Relaxed structures: C2/c Ba2ZnO3(001) on R3m InGaZnO4(11-20)

3 cells of Ba2ZnO3(001) on 2 of InGaZnO4(11-20), with [100] along [1-100]; the film is strained by +2.9% and −3.1% in the plane and +0.2% along its normal. The learned potential PET-MAD placed the film on the substrate, for up to three pairs of terminations. DFT then relaxed up to 6 Å on each side of the interface, with the rest of the substrate held and the rest of the film rigid, and the same atoms of each slab alone.

The interface (36 Ba, 22 Ga, 22 In, 142 O and 40 Zn atoms), relaxed in r2SCAN+rVV10:
262
Lattice="5.7329 0 0 -1.911 17.1474 0 0 0 50.4" pbc="T T F"
O 3.889 4.18 7.192
O 3.836 7.833 7.221
O 0.067 12.754 7.192
O 0.014 16.407 7.221
O 0.313 2.14 7.302
O 1.783 5.733 7.335
O 2.224 10.713 7.302
O 3.694 14.306 7.335
In 1.935 3.436 7.449
In 3.846 12.01 7.449
Ga 3.629 6.018 7.463
Ga -0.193 14.592 7.463
Zn 0.366 0.28 7.561
Zn 2.277 8.854 7.561
O 1.027 8.067 8.83
Zn -0.905 8.566 8.844
O 2.938 16.641 8.83
Zn 1.006 17.14 8.844
O 2.913 2 8.862
In 4.801 3.05 8.863
Ga 0.924 6.088 8.944
O -0.908 10.573 8.862
In 0.979 11.623 8.863
Ga 2.835 14.662 8.944
O 4.77 6.097 9.007
O 0.949 14.671 9.007
O 0.88 4.138 9.176
O 2.791 12.712 9.176
O -0.022 1.939 10.592
In 1.912 2.963 10.619
O 3.788 4.095 10.586
Ga 3.816 6.053 10.623
O 1.916 6.177 10.601
O 3.869 8.072 10.556
Zn 1.932 8.552 10.612
O 1.889 10.513 10.592
In 3.823 11.536 10.619
O -0.034 12.669 10.586
Ga -0.006 14.627 10.623
O 3.827 14.751 10.601
O 0.047 16.645 10.556
Zn -1.89 17.125 10.612
Zn 2.867 0.006 12.248
O 2.867 1.974 12.248
In 4.777 3.033 12.248
O 0.956 4.107 12.248
Ga 0.956 6.055 12.248
O 4.777 6.074 12.248
O 0.956 8.024 12.248
Zn -0.956 8.58 12.248
O -0.956 10.547 12.248
In 0.956 11.607 12.248
O 2.867 12.68 12.248
O 0.955 14.647 12.248
Ga 2.867 14.629 12.248
O 2.867 16.597 12.248
Zn 0 0.006 13.903
O 0 1.974 13.903
In 1.911 3.033 13.903
O 3.822 4.107 13.903
O 1.911 6.074 13.903
Ga 3.822 6.055 13.903
O 3.822 8.024 13.903
Zn 1.911 8.58 13.903
O 1.911 10.547 13.903
In 3.822 11.607 13.903
O 0 12.68 13.903
Ga 0 14.629 13.903
O 3.822 14.647 13.903
O 0 16.597 13.903
Zn 2.867 0.006 15.558
O 2.867 1.974 15.558
In 4.777 3.033 15.558
O 0.956 4.107 15.558
Ga 0.956 6.055 15.558
O 4.777 6.074 15.558
O 0.956 8.024 15.558
Zn -0.956 8.58 15.558
O -0.956 10.547 15.558
In 0.956 11.607 15.558
O 2.867 12.68 15.558
O 0.955 14.647 15.558
Ga 2.867 14.629 15.558
O 2.867 16.597 15.558
Zn 0 0.006 17.213
O 0 1.974 17.213
In 1.911 3.033 17.213
O 3.822 4.107 17.213
O 1.911 6.074 17.213
Ga 3.822 6.055 17.213
O 3.822 8.024 17.213
Zn 1.911 8.58 17.213
O 1.911 10.547 17.213
In 3.822 11.607 17.213
O 0 12.68 17.213
Ga 0 14.629 17.213
O 3.822 14.647 17.213
O 0 16.597 17.213
Zn 2.867 0.006 18.868
O 2.867 1.974 18.868
In 4.777 3.033 18.868
O 0.956 4.107 18.868
Ga 0.956 6.055 18.868
O 4.777 6.074 18.868
O 0.956 8.024 18.868
Zn -0.956 8.58 18.868
O -0.956 10.547 18.868
In 0.956 11.607 18.868
O 2.867 12.68 18.868
O 0.955 14.647 18.868
Ga 2.867 14.629 18.868
O 2.867 16.597 18.868
Ga 3.757 6.011 20.441
O 3.742 8.03 20.401
O -0.055 1.949 20.518
In 1.857 2.991 20.511
O 3.765 4.087 20.514
O 1.889 6.081 20.486
Zn 1.904 8.644 20.508
O 3.892 14.665 20.491
Zn -1.853 17.131 20.456
O 1.949 10.582 20.568
In 3.877 11.64 20.583
O 0.062 12.649 20.604
Ga 0.074 14.612 20.571
O 0.058 16.627 20.562
Zn -0.736 8.605 21.691
O 0.743 4.167 21.981
Ga 0.856 6.105 22.093
O 4.672 6.28 22.055
O 0.998 8.031 22.146
O 1.127 14.726 22.148
Zn 2.945 0.045 22.248
In 4.665 2.997 22.208
O 2.967 12.678 22.211
Ga 3.023 14.646 22.199
O 2.942 16.65 22.168
O 2.727 2.067 22.284
O -0.887 10.437 22.257
In 1.107 11.54 22.356
Zn 0.359 0.299 23.372
Ga 3.571 6.066 23.564
In 1.685 3.478 23.744
O 1.728 5.905 23.709
O 4.088 14.5 23.72
O -0.033 2.079 23.835
O 3.808 4.26 23.777
Zn 3.865 9.465 23.909
O 0.27 12.726 23.871
Ga 0.315 14.727 23.883
O 0.052 16.66 23.882
O 2.337 10.648 24.006
In 3.985 12.181 24.112
O 3.976 7.603 24.454
Ba 1.042 8.314 24.921
O -0.714 10.217 25.255
O 1.205 14.755 25.541
O 1.514 3.486 25.771
Ba 4.1 3.278 26.126
Ba 3.962 14.942 26.244
Ba 1.127 12.085 26.294
O 3.764 12.455 26.267
O 3.377 0.952 26.836
Ba 0.963 1.28 26.903
O 0.655 6.722 26.867
Zn 4.11 10.544 26.959
Zn 1.321 16.16 27.026
Zn 1.108 4.876 27.084
Ba 3.911 7.165 27.127
O 2.751 9.495 27.873
O 2.772 4.931 28.1
O 0.053 15.184 28.116
O -0.143 3.733 28.193
O -0.198 10.69 28.311
O 2.95 16.14 28.268
Zn 1.566 10.535 29.158
Zn 4.297 4.811 29.276
Ba -1.145 12.877 29.344
Zn -1.08 16.247 29.289
Ba 4.078 1.358 29.415
Ba 1.396 7.173 29.406
O 1.243 1.006 29.553
O 2.02 12.392 29.608
O 4.557 6.764 29.67
Ba 1.735 14.956 30.303
Ba 1.346 3.607 30.356
Ba 4.348 9.393 30.354
O 4.031 3.683 30.873
O 1.483 9.399 30.873
O -1.065 15.115 30.873
O 4.045 0.197 31.682
O 1.497 5.913 31.682
O -1.051 11.629 31.682
Ba 1.097 0.289 32.215
Ba 4.282 6.005 32.215
Ba 1.734 11.721 32.215
O 0.974 2.906 32.954
O 4.159 8.622 32.954
O 1.611 14.337 32.954
Ba 4.071 2.47 33.199
Ba 1.523 8.186 33.199
Ba -1.025 13.902 33.199
Zn 1.349 4.806 33.316
Zn 4.534 10.522 33.316
Zn 1.986 16.238 33.316
O 2.68 0.175 34.439
O 2.982 4.821 34.383
O 0.132 5.891 34.439
O 0.434 10.537 34.383
O 3.317 11.607 34.439
O 3.619 16.253 34.383
Zn 4.591 4.799 35.498
Zn 2.043 10.515 35.498
Zn -0.504 16.23 35.498
Ba 1.559 2.458 35.64
Ba 4.744 8.174 35.64
Ba 2.196 13.89 35.64
O 4.757 2.872 35.882
O 2.209 8.588 35.882
O -0.339 14.304 35.882
Ba 4.319 0.294 36.621
Ba 1.771 6.01 36.621
Ba -0.777 11.725 36.621
O 1.287 0.189 37.139
O 4.472 5.904 37.139
O 1.924 11.62 37.139
O 1.81 3.692 37.97
O -0.738 9.408 37.97
O 2.447 15.124 37.97
Ba 4.499 3.618 38.511
Ba 1.951 9.334 38.511
Ba -0.597 15.05 38.511
O 4.098 1.025 39.228
O 1.55 6.741 39.228
O -0.998 12.457 39.228
Ba 1.538 1.426 39.432
Ba 4.723 7.142 39.432
Ba 2.175 12.857 39.432
Zn 1.666 4.788 39.631
Zn -0.882 10.504 39.631
Zn 2.303 16.219 39.631
O 0.396 3.688 40.685
O 3.581 9.404 40.685
O 1.033 15.119 40.685
O 3.229 4.725 40.788
O 0.681 10.441 40.788
O 3.866 16.156 40.788
Ba 4.766 1.408 41.821
Ba 2.218 7.124 41.821
Ba -0.33 12.84 41.821
Zn 4.884 4.803 41.89
Zn 2.336 10.519 41.89
Zn -0.212 16.235 41.89
O 2.132 1.007 42.043
O -0.416 6.722 42.043
O 2.769 12.438 42.043
Ba 1.99 3.385 42.891
Ba -0.558 9.101 42.891
Ba 2.627 14.816 42.891
O 4.53 3.461 43.216
O 1.983 9.177 43.216
O -0.565 14.893 43.216

The strained slab of C2/c Ba2ZnO3(001) alone (36 Ba, 54 O and 18 Zn atoms), relaxed in r2SCAN+rVV10:
108
Lattice="5.7329 0 0 -1.911 17.1474 0 0 0 30.72" pbc="T T F"
O 1.211 3.515 6.573
O 4.395 9.231 6.573
O 1.848 14.947 6.574
Ba 3.684 3.448 6.897
Ba 1.136 9.164 6.896
Ba -1.411 14.88 6.897
O 3.33 1.115 7.735
O 0.782 6.83 7.735
O 3.967 12.546 7.735
Ba 0.793 1.463 7.934
Zn 0.946 4.87 7.91
Ba 3.978 7.179 7.934
Zn 4.131 10.585 7.91
Ba 1.43 12.894 7.933
Zn 1.583 16.301 7.91
O -0.356 3.726 9.036
O 2.829 9.442 9.036
O 0.281 15.158 9.037
O 2.573 4.789 9.063
O 0.025 10.504 9.063
O 3.21 16.221 9.063
Zn 4.174 4.814 10.165
Zn 1.626 10.529 10.165
Zn -0.922 16.245 10.165
Ba 4.014 1.426 10.324
Ba 1.466 7.141 10.324
Ba -1.081 12.857 10.324
O 1.329 1.032 10.534
O 4.514 6.748 10.534
O 1.966 12.464 10.533
Ba 1.24 3.639 11.257
Ba 4.425 9.354 11.257
Ba 1.877 15.07 11.257
O 4.035 3.697 11.808
O 1.487 9.413 11.808
O -1.061 15.129 11.808
O 4.049 0.211 12.617
O 1.501 5.927 12.617
O -1.047 11.643 12.617
Ba 1.1 0.303 13.15
Ba 4.285 6.019 13.15
Ba 1.737 11.735 13.15
O 0.978 2.92 13.889
O 4.163 8.636 13.889
O 1.615 14.351 13.889
Ba 4.074 2.484 14.134
Ba 1.526 8.2 14.134
Ba -1.022 13.916 14.134
Zn 1.353 4.821 14.251
Zn 4.538 10.536 14.251
Zn 1.99 16.252 14.251
O 2.985 4.835 15.318
O 0.437 10.551 15.318
O 3.622 16.267 15.318
O 2.684 0.189 15.374
O 0.136 5.905 15.374
O 3.321 11.621 15.374
Zn 4.595 4.813 16.433
Zn 2.047 10.529 16.433
Zn -0.501 16.244 16.433
Ba 1.563 2.472 16.575
Ba 4.748 8.188 16.575
Ba 2.2 13.904 16.575
O 4.76 2.886 16.817
O 2.212 8.602 16.817
O -0.336 14.318 16.817
Ba 4.322 0.308 17.556
Ba 1.774 6.024 17.556
Ba -0.774 11.739 17.556
O 1.291 0.203 18.074
O 4.476 5.918 18.074
O 1.928 11.634 18.074
O 1.813 3.706 18.905
O -0.735 9.422 18.905
O 2.45 15.138 18.905
Ba 4.503 3.632 19.446
Ba 1.955 9.348 19.446
Ba -0.593 15.064 19.446
O 4.101 1.039 20.163
O 1.553 6.755 20.163
O -0.994 12.471 20.163
Ba 1.542 1.44 20.366
Ba 4.727 7.156 20.366
Ba 2.179 12.872 20.366
Zn 1.67 4.802 20.566
Zn -0.878 10.518 20.566
Zn 2.307 16.233 20.566
O 0.4 3.702 21.62
O 3.584 9.418 21.62
O 1.037 15.133 21.62
O 3.233 4.739 21.722
O 0.685 10.455 21.722
O 3.87 16.17 21.722
Ba 4.769 1.422 22.756
Zn 4.887 4.817 22.825
Ba 2.221 7.138 22.756
Zn 2.339 10.533 22.825
Ba -0.327 12.854 22.756
Zn -0.209 16.249 22.825
O 2.136 1.021 22.978
O -0.412 6.737 22.978
O 2.773 12.452 22.978
Ba 1.993 3.399 23.826
Ba -0.555 9.115 23.826
Ba 2.63 14.831 23.826
O 4.534 3.475 24.151
O 1.986 9.191 24.151
O -0.562 14.907 24.151
